Relaxed structures from a DFT study of interstitial C inside the layer in free-standing monolayer 2H-WS2

They can include metastable forms and reference structures, such as a clean host or a free molecule. Learned potentials proposed many of the starting structures, and made any amorphous part.

A slab (CS72W36, charge +2), relaxed in r2SCAN+rVV10:
109
Lattice="19.0199 0 0 -9.5099 16.4717 0 0 0 19" pbc="T T F"
S -0.002 2.401 7.517
S 3.173 1.785 8.203
S 6.354 1.819 8.231
S 9.511 1.828 8.244
S 12.667 1.819 8.231
S 15.848 1.785 8.203
S 4.766 4.603 8.228
S 14.256 4.603 8.228
S -1.627 4.735 8.206
S 1.63 4.734 8.206
S 7.931 4.587 8.256
S 11.091 4.587 8.256
S 6.35 7.34 8.291
S 9.511 7.332 8.298
S 12.672 7.34 8.291
S -3.185 7.382 8.275
S 0.001 7.4 8.255
S 3.187 7.382 8.275
S -4.765 10.077 8.314
S -1.589 10.094 8.299
S 1.591 10.094 8.299
S 4.767 10.077 8.314
S 7.933 10.065 8.332
S 11.09 10.065 8.332
S -6.35 12.786 8.329
S -3.175 12.802 8.3
S 0.001 12.81 8.291
S 3.177 12.802 8.3
S 6.352 12.786 8.329
S -7.935 15.485 8.328
S -4.749 15.517 8.268
S -1.58 15.541 8.261
S 1.582 15.541 8.261
S 4.751 15.516 8.268
S 7.938 15.485 8.327
S 9.511 12.781 8.354
C 0.002 1.382 8.757
W -1.507 2.772 9.65
W 1.509 2.773 9.65
W 9.511 0.004 9.818
W 4.749 2.744 9.763
W 7.926 2.747 9.806
W 11.096 2.747 9.806
W 14.272 2.744 9.763
W -3.187 5.527 9.803
W 0.001 5.549 9.78
W 3.189 5.527 9.803
W 6.34 5.486 9.823
W 9.511 5.485 9.836
W 12.682 5.486 9.823
W -1.585 8.258 9.849
W 1.587 8.258 9.849
W -1.584 13.73 9.85
W 1.586 13.73 9.85
W -6.327 16.447 9.82
W 6.329 16.447 9.819
W -3.167 16.47 9.811
W 3.169 16.47 9.811
W 4.763 8.242 9.864
W 7.928 8.225 9.876
W 11.094 8.225 9.876
W 14.259 8.242 9.864
W -3.172 10.985 9.874
W 0.001 10.993 9.866
W 3.174 10.985 9.874
W 6.341 10.967 9.896
W 9.511 10.961 9.912
W 12.681 10.967 9.896
W -4.752 13.716 9.868
W 4.755 13.716 9.868
W 7.918 13.693 9.915
W 11.104 13.693 9.915
W 9.511 16.349 9.96
S 3.113 1.87 11.273
S 15.908 1.87 11.272
S -1.567 4.552 11.3
S 1.569 4.552 11.3
S 6.321 1.841 11.352
S 9.511 1.837 11.373
S 12.701 1.84 11.352
S 0.001 1.899 11.378
S 4.742 4.549 11.358
S 14.28 4.549 11.358
S 7.92 4.559 11.386
S 11.102 4.559 11.386
S -3.164 7.314 11.406
S 0.001 7.32 11.4
S 3.166 7.314 11.406
S 6.337 7.291 11.42
S 9.511 7.29 11.429
S 12.685 7.291 11.42
S -4.744 10.054 11.447
S -1.581 10.071 11.431
S 1.583 10.071 11.431
S 4.747 10.054 11.447
S -3.158 12.821 11.431
S 0.001 12.828 11.422
S 3.161 12.821 11.431
S -4.736 15.574 11.396
S -1.583 15.577 11.39
S 1.585 15.577 11.39
S 4.738 15.574 11.396
S 7.919 10.036 11.463
S 11.103 10.036 11.463
S -6.312 12.792 11.461
S 6.315 12.792 11.461
S 9.511 12.786 11.483
S -7.846 15.54 11.473
S 7.848 15.54 11.473

A slab (CS72W36, charge +2, net moment 2 μB), relaxed in r2SCAN+rVV10:
109
Lattice="19.0199 0 0 -9.5099 16.4717 0 0 0 19" pbc="T T F"
S 0.039 1.813 7.276
S 6.332 1.835 8.543
S 9.513 1.829 8.54
S 12.687 1.829 8.546
S 4.754 4.573 8.543
S 7.922 4.573 8.541
S 11.097 4.577 8.54
S 14.274 4.57 8.547
S -3.166 7.314 8.545
S 0.003 7.308 8.549
S 3.165 7.311 8.548
S 6.339 7.322 8.541
S 9.513 7.319 8.538
S 12.68 7.317 8.54
S -4.752 10.064 8.54
S -1.586 10.061 8.543
S 1.585 10.066 8.544
S 4.758 10.065 8.542
S 7.923 10.066 8.541
S 11.094 10.07 8.541
S -6.348 12.815 8.542
S -3.172 12.815 8.541
S 0.004 12.81 8.542
S 3.17 12.811 8.544
S 6.344 12.821 8.548
S 9.512 12.814 8.544
S -4.757 15.558 8.54
S -1.588 15.556 8.541
S 1.588 15.56 8.543
S 3.145 1.831 8.552
S 15.878 1.834 8.557
S -1.574 4.547 8.557
S 1.573 4.562 8.553
S -7.94 15.578 8.553
S 4.768 15.562 8.551
S 7.931 15.573 8.553
C 0.023 1.823 8.908
W 6.336 0.006 10.102
W 9.506 -0.001 10.102
W 12.686 -0.001 10.107
W 15.861 0.011 10.118
W 19.003 0.021 10.128
W -1.561 2.728 10.136
W 1.56 2.748 10.128
W 4.744 2.747 10.108
W 7.928 2.742 10.101
W 11.097 2.75 10.102
W 14.27 2.743 10.111
W -3.165 5.487 10.111
W -0.004 5.478 10.116
W 3.175 5.477 10.111
W 6.339 5.495 10.104
W 9.506 5.489 10.101
W 12.685 5.487 10.103
W -1.581 8.229 10.106
W 1.584 8.239 10.107
W 4.75 8.232 10.104
W 7.931 8.232 10.102
W 11.095 8.24 10.1
W 14.262 8.232 10.102
W -6.335 10.979 10.101
W -3.17 10.985 10.102
W -0.004 10.978 10.104
W 3.175 10.978 10.105
W 6.341 10.987 10.104
W 9.505 10.98 10.104
W -7.931 13.736 10.108
W -4.763 13.727 10.102
W -1.581 13.724 10.102
W 1.586 13.732 10.105
W 4.751 13.725 10.108
W 7.938 13.729 10.111
W -6.337 16.47 10.106
S 0.004 1.828 11.724
S 3.164 1.827 11.672
S 6.338 1.834 11.664
S 9.512 1.83 11.663
S 12.678 1.831 11.667
S 15.851 1.837 11.685
S -1.589 4.569 11.683
S 1.586 4.579 11.683
S 4.76 4.574 11.671
S 7.925 4.573 11.663
S 11.094 4.578 11.663
S 14.266 4.575 11.669
S -3.172 7.321 11.667
S 0.002 7.319 11.671
S 3.169 7.317 11.667
S 6.342 7.323 11.664
S 9.514 7.319 11.663
S 12.678 7.319 11.663
S -4.753 10.065 11.663
S -1.588 10.064 11.665
S 1.585 10.069 11.667
S 4.759 10.064 11.666
S 7.924 10.063 11.664
S 11.096 10.067 11.663
S -6.344 12.81 11.664
S -3.172 12.814 11.663
S 0.002 12.81 11.665
S 3.168 12.809 11.667
S 6.342 12.813 11.667
S 9.514 12.808 11.671
S -7.927 15.563 11.672
S -4.752 15.555 11.666
S -1.588 15.556 11.663
S 1.584 15.56 11.666
S 4.758 15.556 11.671
S 7.924 15.553 11.685

A slab (CS72W36), relaxed in r2SCAN+rVV10:
109
Lattice="19.0199 0 0 -9.5099 16.4717 0 0 0 19" pbc="T T F"
S 3.19 1.827 7.94
S 6.348 1.83 7.935
S 9.504 1.83 7.936
S 12.662 1.827 7.94
S 0.051 1.859 7.938
S 15.8 1.859 7.938
S 1.593 4.593 7.94
S 4.76 4.577 7.938
S 7.926 4.577 7.936
S 11.092 4.578 7.938
S 14.259 4.593 7.94
S -1.584 4.667 7.879
S -3.175 7.344 7.937
S 0.007 7.344 7.937
S 3.174 7.326 7.935
S 6.342 7.32 7.936
S 9.509 7.32 7.936
S 12.678 7.327 7.935
S -4.75 10.068 7.934
S -1.584 10.072 7.934
S 1.582 10.068 7.934
S 4.752 10.06 7.935
S 7.926 10.061 7.938
S 11.099 10.06 7.935
S -6.321 12.794 7.936
S -3.163 12.808 7.934
S -0.005 12.808 7.934
S 3.153 12.794 7.937
S 6.329 12.796 7.94
S 9.523 12.796 7.94
S -7.844 15.51 7.879
S -4.73 15.55 7.937
S 1.562 15.55 7.937
S 4.676 15.511 7.88
S 7.926 15.498 7.938
S -1.584 15.552 7.934
W 6.353 -0.001 9.5
W 9.498 -0.001 9.5
C 17.437 0.915 9.5
W 4.768 2.745 9.5
W 7.926 2.747 9.5
W 11.083 2.745 9.5
W 1.62 2.765 9.5
W 14.231 2.765 9.5
W -1.584 2.936 9.5
W -3.162 5.519 9.5
W -0.006 5.519 9.5
W 3.177 5.501 9.5
W 6.343 5.492 9.5
W 9.508 5.492 9.5
W 12.675 5.502 9.5
W -4.76 8.247 9.5
W 1.591 8.247 9.5
W 4.758 8.234 9.5
W 7.926 8.233 9.5
W 11.094 8.235 9.5
W -1.584 8.251 9.5
W -6.332 10.97 9.5
W -3.166 10.982 9.5
W -0.001 10.982 9.5
W 3.164 10.971 9.5
W 6.334 10.97 9.5
W 9.517 10.97 9.5
W -7.895 13.717 9.5
W -4.74 13.718 9.5
W -1.584 13.723 9.5
W 1.573 13.718 9.5
W 4.727 13.718 9.5
W 7.926 13.686 9.5
W -9.343 16.376 9.5
W 6.176 16.376 9.5
W -6.317 16.451 9.5
W 3.149 16.451 9.5
S 3.19 1.827 11.06
S 6.348 1.83 11.064
S 9.504 1.83 11.065
S 12.662 1.827 11.06
S 0.051 1.859 11.062
S 15.8 1.86 11.062
S 1.593 4.593 11.06
S 4.76 4.577 11.062
S 7.926 4.577 11.064
S 11.092 4.578 11.062
S 14.259 4.593 11.06
S -1.584 4.668 11.121
S -3.175 7.345 11.063
S 0.007 7.345 11.063
S 3.174 7.326 11.064
S 6.342 7.32 11.063
S 9.509 7.32 11.063
S 12.678 7.327 11.064
S -4.75 10.068 11.066
S -1.584 10.072 11.066
S 1.582 10.068 11.066
S 4.752 10.06 11.064
S 7.926 10.061 11.062
S 11.099 10.06 11.064
S -6.321 12.793 11.063
S -3.163 12.808 11.066
S -0.005 12.808 11.066
S 3.153 12.794 11.063
S 6.329 12.796 11.06
S 9.523 12.796 11.06
S -7.844 15.51 11.121
S -4.73 15.549 11.063
S 1.562 15.55 11.063
S 4.676 15.51 11.121
S 7.926 15.498 11.062
S -1.584 15.552 11.066

A slab (CS72W36, charge +1, net moment 1 μB), relaxed in r2SCAN+rVV10:
109
Lattice="19.0199 0 0 -9.5099 16.4717 0 0 0 19" pbc="T T F"
S 3.221 1.833 7.937
S 6.359 1.836 7.933
S 9.494 1.836 7.933
S 12.632 1.833 7.937
S 0.088 1.857 7.928
S 15.765 1.858 7.928
S -1.583 4.583 7.915
S 1.607 4.586 7.94
S 4.771 4.589 7.937
S 7.926 4.591 7.935
S 11.082 4.589 7.937
S 14.246 4.587 7.94
S -3.171 7.31 7.94
S 0.004 7.31 7.94
S 3.179 7.329 7.937
S 6.346 7.337 7.937
S 9.507 7.337 7.937
S 12.674 7.329 7.937
S -1.583 10.049 7.936
S -4.747 10.054 7.936
S 1.58 10.054 7.936
S 4.757 10.074 7.937
S 7.927 10.088 7.941
S 11.096 10.074 7.937
S -6.311 12.792 7.938
S -3.157 12.794 7.933
S -0.009 12.794 7.933
S 3.145 12.792 7.938
S 6.333 12.834 7.944
S 9.521 12.834 7.944
S -7.79 15.517 7.872
S -4.7 15.545 7.931
S -1.583 15.546 7.931
S 1.534 15.545 7.931
S 4.625 15.518 7.872
S 7.927 15.6 7.963
W 6.367 0.001 9.5
W 9.487 0.001 9.5
C 17.437 0.644 9.514
W -1.584 2.801 9.505
W 1.648 2.76 9.502
W 4.786 2.755 9.501
W 7.926 2.759 9.5
W 11.067 2.755 9.5
W 14.204 2.76 9.502
W -0.001 5.48 9.502
W 3.187 5.503 9.501
W 6.348 5.507 9.501
W 9.504 5.507 9.501
W 12.666 5.504 9.501
W 15.854 5.48 9.502
W -1.583 8.224 9.502
W 1.589 8.23 9.501
W 4.762 8.247 9.501
W 11.091 8.247 9.501
W 14.264 8.23 9.501
W 7.926 8.254 9.501
W -6.327 10.969 9.501
W -3.163 10.967 9.501
W -0.003 10.967 9.501
W 3.161 10.969 9.501
W 6.335 11 9.502
W 9.519 10.999 9.502
W -7.879 13.732 9.5
W -4.727 13.715 9.5
W -1.583 13.715 9.5
W 1.561 13.715 9.5
W 4.713 13.733 9.5
W 7.927 13.75 9.501
W -9.254 16.387 9.5
W 6.089 16.388 9.5
W -6.268 16.459 9.5
W 3.103 16.459 9.5
S 7.927 15.605 11.038
S 3.222 1.832 11.065
S 6.359 1.836 11.067
S 9.494 1.836 11.067
S 12.631 1.832 11.065
S 0.092 1.857 11.078
S 15.761 1.858 11.078
S -1.583 4.585 11.092
S 1.608 4.586 11.064
S 4.771 4.588 11.065
S 7.926 4.591 11.066
S 11.081 4.588 11.065
S 14.245 4.587 11.064
S -3.171 7.311 11.064
S 0.004 7.311 11.064
S 3.179 7.329 11.066
S 6.346 7.337 11.066
S 9.507 7.337 11.066
S 12.673 7.329 11.066
S -4.747 10.054 11.066
S -1.583 10.05 11.066
S 1.58 10.055 11.066
S 4.756 10.074 11.066
S 7.927 10.088 11.062
S 11.097 10.074 11.066
S -6.311 12.792 11.063
S -3.157 12.794 11.067
S -0.009 12.795 11.067
S 3.145 12.793 11.063
S 6.332 12.835 11.058
S 9.521 12.835 11.058
S -7.789 15.517 11.128
S -4.7 15.545 11.069
S -1.583 15.546 11.068
S 1.534 15.545 11.068
S 4.624 15.517 11.128

A slab (CS72W36, charge +1, net moment 1 μB), relaxed in r2SCAN+rVV10:
109
Lattice="19.0199 0 0 -9.5099 16.4717 0 0 0 19" pbc="T T F"
S -0.101 2.012 7.647
S 15.684 1.924 7.808
S 7.978 15.722 7.839
S 3.164 1.757 7.93
S 6.333 1.807 7.916
S 9.483 1.836 7.907
S 12.615 1.86 7.883
S 1.562 4.556 7.865
S 4.747 4.552 7.892
S 7.912 4.578 7.909
S 11.064 4.601 7.918
S 14.208 4.641 7.898
S -1.652 4.662 7.852
S -0.011 7.332 7.893
S 3.167 7.319 7.884
S 6.342 7.324 7.903
S 9.506 7.336 7.934
S -3.194 7.355 7.924
S 12.66 7.35 7.946
S -1.586 10.072 7.93
S 1.591 10.071 7.9
S 4.773 10.078 7.898
S 7.95 10.079 7.938
S 0.006 12.807 7.915
S 3.193 12.821 7.895
S 6.413 12.856 7.928
S -1.583 15.541 7.924
S 1.57 15.559 7.89
S 4.731 15.567 7.858
S -4.753 10.07 7.969
S 11.106 10.078 7.981
S -6.313 12.783 8.016
S -3.164 12.799 7.963
S 9.572 12.822 8.016
S -7.866 15.466 8.046
S -4.741 15.522 7.986
C 18.108 0.771 8.568
W 17.363 2.795 9.346
W 12.667 0.017 9.436
W 15.786 0.069 9.406
W 1.567 2.711 9.428
W 14.197 2.797 9.437
W -0.026 5.482 9.433
W 3.15 5.475 9.434
W 9.512 0.004 9.47
W 4.744 2.727 9.469
W 7.907 2.748 9.475
W 11.059 2.761 9.47
W 6.321 5.488 9.462
W 9.484 5.498 9.486
W 12.646 5.512 9.492
W 15.818 5.513 9.466
W -1.582 8.234 9.481
W 1.588 8.23 9.453
W 4.75 8.235 9.455
W 7.912 8.238 9.488
W 11.08 8.238 9.521
W 14.26 8.236 9.516
W -3.149 10.969 9.523
W 0.018 10.978 9.479
W 3.185 10.987 9.457
W 6.348 10.993 9.474
W 9.514 10.975 9.542
W -1.56 13.719 9.5
W 1.601 13.732 9.46
W 4.781 13.757 9.451
W 7.967 13.754 9.548
W -3.142 16.464 9.503
W -6.317 10.953 9.562
W -7.856 13.666 9.631
W -4.717 13.7 9.56
W -6.305 16.436 9.571
W 9.712 16.118 9.801
S -0.028 1.817 10.972
S 6.332 1.839 11.047
S 9.493 1.834 11.037
S 12.653 1.842 11.015
S 3.148 1.863 11.043
S 15.813 1.868 10.959
S 1.559 4.542 10.983
S -1.604 4.551 10.99
S 4.726 4.572 11.013
S 7.893 4.578 11.038
S 11.063 4.579 11.049
S 14.238 4.59 11.038
S 0.01 7.296 11.017
S 3.163 7.3 11.008
S 6.313 7.314 11.031
S 1.61 10.057 11.024
S 4.755 10.066 11.023
S 0.042 12.808 11.043
S 3.198 12.827 11.013
S 6.344 12.823 11.043
S 1.601 15.566 11.018
S 4.749 15.599 10.992
S -3.159 7.312 11.055
S 9.479 7.315 11.064
S 12.667 7.317 11.077
S -4.718 10.037 11.103
S -1.547 10.05 11.059
S 11.088 10.042 11.109
S 7.894 10.057 11.064
S -3.11 12.793 11.095
S 9.492 12.777 11.139
S -4.674 15.553 11.102
S -1.548 15.555 11.057
S 7.798 15.572 11.102
S -6.257 12.744 11.159
S -7.685 15.471 11.353

A slab (CS72W36, charge +1, net moment 1 μB), relaxed in r2SCAN+rVV10:
109
Lattice="19.0199 0 0 -9.5099 16.4717 0 0 0 19" pbc="T T F"
S -7.661 15.406 7.651
S 6.349 1.848 7.938
S 3.164 1.883 7.905
S -0.043 1.957 7.861
S -4.725 10.031 7.938
S 11.084 10.05 7.936
S -6.267 12.728 7.861
S -3.111 12.778 7.919
S 9.46 12.79 7.904
S -4.647 15.537 7.862
S -1.54 15.549 7.939
S 7.79 15.528 7.856
S 9.505 1.838 7.964
S 12.661 1.84 7.981
S 15.824 1.845 8.023
S -1.607 4.573 8.015
S 1.571 4.57 8.002
S 4.739 4.597 7.98
S 7.907 4.592 7.973
S 11.074 4.587 7.972
S 14.246 4.587 7.981
S -3.162 7.312 7.981
S 0.009 7.305 8.004
S 3.167 7.314 8.013
S 6.323 7.331 7.997
S 9.486 7.328 7.973
S 12.67 7.321 7.963
S -1.553 10.043 7.972
S 1.607 10.054 8.004
S 4.76 10.072 8.014
S 7.897 10.069 7.979
S 0.037 12.796 7.973
S 3.189 12.812 8.005
S 6.338 12.826 8.004
S 1.597 15.554 7.982
S 4.746 15.577 8.016
W -9.367 16.382 8.97
W -7.878 13.674 9.363
W -4.719 13.706 9.438
W -6.272 16.458 9.365
W 9.512 0.004 9.528
W 1.539 2.703 9.52
W 4.748 2.741 9.502
W 7.915 2.751 9.522
W 11.072 2.758 9.537
W 6.328 5.493 9.55
W 9.492 5.501 9.537
W 12.658 5.505 9.536
W 7.917 8.245 9.55
W 11.085 8.242 9.521
W 14.263 8.232 9.526
W -6.32 10.96 9.477
W -3.153 10.967 9.508
W 0.013 10.974 9.548
W 9.51 10.99 9.501
W -1.564 13.719 9.509
W 7.939 13.79 9.52
W -3.141 16.466 9.479
W 12.662 0.016 9.557
W 15.823 0.026 9.591
W 14.217 2.773 9.557
W 17.398 2.757 9.591
W -0.013 5.478 9.57
W 3.158 5.474 9.568
W 15.828 5.499 9.556
W -1.581 8.228 9.552
W 1.586 8.227 9.573
W 4.752 8.237 9.574
W 3.179 10.985 9.574
W 6.348 11 9.569
W 1.594 13.727 9.553
W 4.76 13.744 9.571
C 18.233 0.456 10.644
S -7.924 15.555 10.782
S 3.162 1.755 11.014
S -6.328 12.82 10.99
S -3.173 12.813 11.049
S 9.572 12.856 11.013
S -4.757 15.541 10.991
S 6.326 1.811 11.063
S 9.487 1.835 11.093
S 12.636 1.851 11.117
S 15.753 1.887 11.148
S 1.566 4.518 11.119
S 4.749 4.542 11.106
S -1.623 4.602 11.131
S 7.914 4.572 11.101
S 11.072 4.589 11.101
S 14.226 4.604 11.116
S -3.185 7.334 11.109
S -0.007 7.313 11.13
S 3.167 7.306 11.135
S 6.343 7.319 11.123
S 9.508 7.332 11.1
S 12.665 7.339 11.092
S -4.753 10.074 11.07
S -1.588 10.069 11.101
S 1.585 10.066 11.129
S 4.767 10.076 11.135
S 7.952 10.087 11.106
S 11.105 10.088 11.062
S -0.004 12.813 11.101
S 3.173 12.821 11.131
S 6.381 12.856 11.12
S -1.591 15.551 11.072
S 1.567 15.563 11.111
S 4.714 15.576 11.131
S -0.113 1.909 11.347
S 7.8 15.615 11.349

A slab (CS72W36, charge +2), relaxed in HSE06:
109
Lattice="18.9535 0 0 -9.4768 16.4142 0 0 0 19" pbc="T T F"
S 0 2.435 7.542
S 3.167 1.774 8.18
S 6.333 1.811 8.213
S 9.477 1.819 8.227
S 12.621 1.811 8.213
S 15.787 1.774 8.18
S 4.749 4.586 8.211
S 7.903 4.569 8.239
S 11.051 4.569 8.239
S 14.205 4.586 8.211
S -1.624 4.724 8.187
S 1.625 4.724 8.187
S 0 7.375 8.239
S -4.73 15.458 8.249
S -1.575 15.484 8.243
S 1.575 15.484 8.243
S 4.731 15.458 8.248
S 6.327 7.312 8.276
S 9.477 7.305 8.282
S 12.627 7.312 8.275
S -3.175 7.355 8.259
S 3.175 7.355 8.26
S -4.749 10.04 8.298
S 4.749 10.039 8.298
S 7.904 10.027 8.316
S 11.05 10.027 8.316
S -1.585 10.056 8.283
S 1.585 10.056 8.283
S -6.328 12.738 8.312
S 6.329 12.738 8.312
S 9.477 12.734 8.338
S -3.164 12.754 8.283
S 0 12.763 8.273
S 3.165 12.754 8.283
S -7.904 15.422 8.309
S 7.905 15.422 8.309
C 0 1.353 8.712
W -1.505 2.763 9.624
W 1.506 2.763 9.624
W 4.73 2.731 9.74
W 14.224 2.731 9.74
W 9.477 0.001 9.796
W 7.897 2.734 9.784
W 11.057 2.734 9.784
W -3.177 5.505 9.782
W 0 5.531 9.759
W 3.177 5.505 9.782
W 6.317 5.464 9.802
W 9.477 5.464 9.815
W 12.637 5.464 9.802
W -1.58 8.228 9.829
W 1.58 8.228 9.829
W 4.745 8.211 9.844
W 14.209 8.211 9.844
W 0 10.953 9.845
W -4.736 13.666 9.846
W -1.579 13.68 9.828
W 1.579 13.68 9.828
W 4.736 13.666 9.846
W -6.302 16.388 9.795
W -3.156 16.41 9.789
W 3.156 16.41 9.789
W 6.303 16.388 9.795
W 7.899 8.194 9.855
W 11.055 8.194 9.855
W -3.161 10.944 9.854
W 3.162 10.944 9.854
W 6.317 10.926 9.876
W 9.477 10.92 9.892
W 12.637 10.926 9.876
W 7.888 13.641 9.894
W 11.066 13.641 9.894
W 9.477 16.292 9.932
S 3.103 1.858 11.244
S 15.851 1.858 11.244
S 6.298 1.832 11.325
S 9.477 1.828 11.347
S 12.657 1.832 11.325
S 0 1.898 11.336
S -1.561 4.532 11.272
S 1.562 4.532 11.272
S 4.724 4.529 11.333
S 14.23 4.529 11.333
S 7.891 4.54 11.361
S 11.063 4.54 11.361
S -3.154 7.286 11.382
S 0 7.294 11.376
S 3.155 7.286 11.382
S 6.314 7.263 11.395
S 9.477 7.262 11.404
S 12.64 7.263 11.395
S -4.728 10.017 11.422
S -1.576 10.035 11.406
S 1.576 10.035 11.406
S 4.729 10.017 11.422
S 7.89 9.999 11.438
S 11.064 9.999 11.438
S -6.29 12.746 11.436
S 6.29 12.746 11.436
S -3.148 12.775 11.405
S 0 12.782 11.396
S 3.148 12.775 11.405
S -7.817 15.485 11.443
S -4.718 15.518 11.369
S -1.578 15.52 11.364
S 1.579 15.52 11.364
S 4.719 15.518 11.369
S 7.817 15.485 11.443
S 9.477 12.739 11.458

A slab (CS72W36, charge +1, net moment 1 μB), relaxed in HSE06:
109
Lattice="18.9535 0 0 -9.4768 16.4142 0 0 0 19" pbc="T T F"
S 0.091 1.846 7.934
S 3.213 1.825 7.94
S 6.337 1.828 7.938
S 9.459 1.828 7.938
S 12.583 1.825 7.94
S 15.704 1.846 7.934
S -1.579 4.561 7.917
S 1.602 4.568 7.942
S 4.754 4.572 7.94
S 7.898 4.575 7.939
S 11.041 4.572 7.94
S 14.194 4.568 7.942
S -3.161 7.281 7.942
S 0.003 7.281 7.942
S 3.168 7.302 7.939
S 6.323 7.312 7.94
S 9.472 7.312 7.94
S 12.628 7.302 7.939
S -4.731 10.016 7.939
S -1.579 10.011 7.939
S 1.573 10.016 7.939
S 4.739 10.04 7.94
S 11.057 10.04 7.94
S 7.898 10.055 7.944
S -6.287 12.745 7.941
S -3.147 12.746 7.937
S -0.012 12.746 7.937
S 3.129 12.745 7.941
S 6.309 12.793 7.948
S 9.486 12.793 7.948
S -7.753 15.46 7.877
S -4.68 15.488 7.935
S -1.579 15.489 7.935
S 1.522 15.488 7.935
S 4.594 15.46 7.877
S 7.898 15.57 7.984
W 6.345 -0.001 9.5
W 9.45 -0.001 9.5
C 17.375 0.615 9.498
W 1.645 2.749 9.5
W 4.77 2.745 9.5
W 7.898 2.749 9.5
W 11.025 2.745 9.5
W 14.15 2.749 9.5
W -1.579 2.78 9.499
W -0.002 5.456 9.5
W 3.175 5.483 9.5
W 6.326 5.488 9.5
W 9.47 5.488 9.5
W 12.62 5.483 9.5
W 15.797 5.456 9.5
W -1.579 8.191 9.5
W 1.582 8.198 9.5
W 4.744 8.218 9.5
W 7.898 8.227 9.5
W 11.051 8.218 9.5
W 14.214 8.198 9.5
W -6.305 10.929 9.5
W -3.153 10.925 9.5
W -0.005 10.925 9.5
W 3.147 10.929 9.5
W 6.311 10.964 9.5
W 9.484 10.964 9.5
W -7.849 13.682 9.5
W -4.709 13.664 9.5
W -1.579 13.664 9.5
W 1.551 13.664 9.5
W 4.691 13.682 9.5
W 7.898 13.705 9.5
W -9.211 16.331 9.5
W 6.053 16.331 9.5
W -6.24 16.4 9.5
W 3.082 16.4 9.5
S 7.898 15.57 11.016
S 0.091 1.846 11.065
S 3.213 1.825 11.06
S 6.337 1.829 11.062
S 9.459 1.829 11.062
S 12.583 1.825 11.06
S 15.705 1.846 11.065
S -1.579 4.561 11.082
S 1.601 4.568 11.057
S 4.754 4.572 11.059
S 7.898 4.575 11.06
S 11.041 4.572 11.059
S 14.194 4.568 11.058
S -3.161 7.281 11.057
S 0.003 7.281 11.057
S 3.168 7.302 11.06
S 6.323 7.312 11.06
S 9.472 7.312 11.06
S 12.628 7.302 11.06
S -4.731 10.016 11.06
S -1.579 10.011 11.06
S 1.573 10.016 11.061
S 4.739 10.04 11.059
S 11.057 10.04 11.059
S 7.898 10.055 11.055
S -6.287 12.745 11.059
S -3.147 12.746 11.062
S -0.012 12.746 11.063
S 3.129 12.745 11.059
S 6.309 12.793 11.052
S 9.486 12.793 11.052
S -7.752 15.46 11.123
S -4.68 15.488 11.065
S -1.579 15.489 11.064
S 1.522 15.488 11.065
S 4.594 15.46 11.123

A slab (CS72W36), relaxed in HSE06:
109
Lattice="18.9535 0 0 -9.4768 16.4142 0 0 0 19" pbc="T T F"
S 3.178 1.821 7.945
S 6.325 1.824 7.94
S 9.47 1.824 7.94
S 12.617 1.821 7.945
S 1.586 4.577 7.945
S 4.743 4.562 7.943
S 7.897 4.561 7.942
S 11.052 4.562 7.944
S 14.209 4.577 7.945
S -1.58 4.656 7.884
S -3.165 7.321 7.941
S 0.006 7.321 7.942
S 3.162 7.301 7.94
S 6.319 7.294 7.942
S 9.475 7.294 7.942
S 12.632 7.301 7.94
S -4.734 10.033 7.939
S -1.579 10.038 7.939
S 1.576 10.033 7.939
S 4.735 10.025 7.941
S 7.897 10.026 7.943
S 11.06 10.025 7.94
S -6.298 12.748 7.941
S 3.14 12.749 7.942
S -3.152 12.763 7.939
S -0.006 12.763 7.939
S 6.306 12.752 7.945
S 9.489 12.752 7.945
S -7.812 15.453 7.884
S -4.712 15.495 7.941
S -1.579 15.498 7.939
S 1.554 15.495 7.942
S 4.654 15.454 7.884
S 15.749 1.85 7.951
S 0.047 1.85 7.95
S 7.898 15.45 7.95
W 6.331 -0.001 9.5
W 9.464 -0.001 9.501
C 17.376 0.911 9.5
W 4.751 2.735 9.5
W 7.897 2.738 9.5
W 11.044 2.735 9.5
W 1.615 2.756 9.5
W 14.181 2.756 9.5
W -1.579 2.927 9.5
W -3.153 5.503 9.5
W -0.006 5.503 9.5
W 3.165 5.483 9.5
W 6.321 5.473 9.5
W 9.474 5.473 9.5
W 12.63 5.483 9.5
W -4.744 8.219 9.5
W -1.579 8.224 9.5
W 1.585 8.219 9.5
W 4.74 8.206 9.5
W 7.897 8.204 9.5
W 11.054 8.206 9.5
W -6.31 10.932 9.5
W -3.156 10.944 9.5
W -0.002 10.944 9.5
W 3.152 10.932 9.501
W 6.311 10.932 9.5
W 9.484 10.932 9.5
W 7.898 13.638 9.5
W -7.866 13.667 9.5
W -4.724 13.67 9.5
W -1.579 13.676 9.5
W 1.565 13.67 9.5
W 4.708 13.668 9.5
W -9.309 16.318 9.5
W 6.152 16.318 9.5
W -6.292 16.393 9.5
W 3.134 16.393 9.5
S 15.749 1.849 11.049
S 7.898 15.449 11.049
S 3.178 1.82 11.055
S 6.325 1.824 11.06
S 9.47 1.824 11.06
S 12.617 1.821 11.055
S 0.047 1.85 11.05
S 1.586 4.577 11.055
S 4.742 4.562 11.057
S 7.897 4.561 11.059
S 11.052 4.562 11.057
S 14.209 4.577 11.055
S -1.58 4.656 11.116
S -3.165 7.321 11.059
S 0.006 7.321 11.059
S 3.162 7.301 11.06
S 6.319 7.294 11.059
S 9.475 7.295 11.059
S 12.632 7.301 11.06
S -4.734 10.033 11.062
S -1.579 10.038 11.062
S 1.576 10.033 11.062
S 4.735 10.025 11.06
S 7.897 10.027 11.057
S 11.06 10.025 11.06
S -6.298 12.748 11.059
S 3.14 12.749 11.059
S -3.152 12.763 11.062
S -0.006 12.763 11.062
S 6.306 12.753 11.055
S 9.489 12.752 11.055
S -7.812 15.453 11.116
S -4.713 15.495 11.059
S -1.579 15.498 11.062
S 1.554 15.495 11.059
S 4.655 15.454 11.116
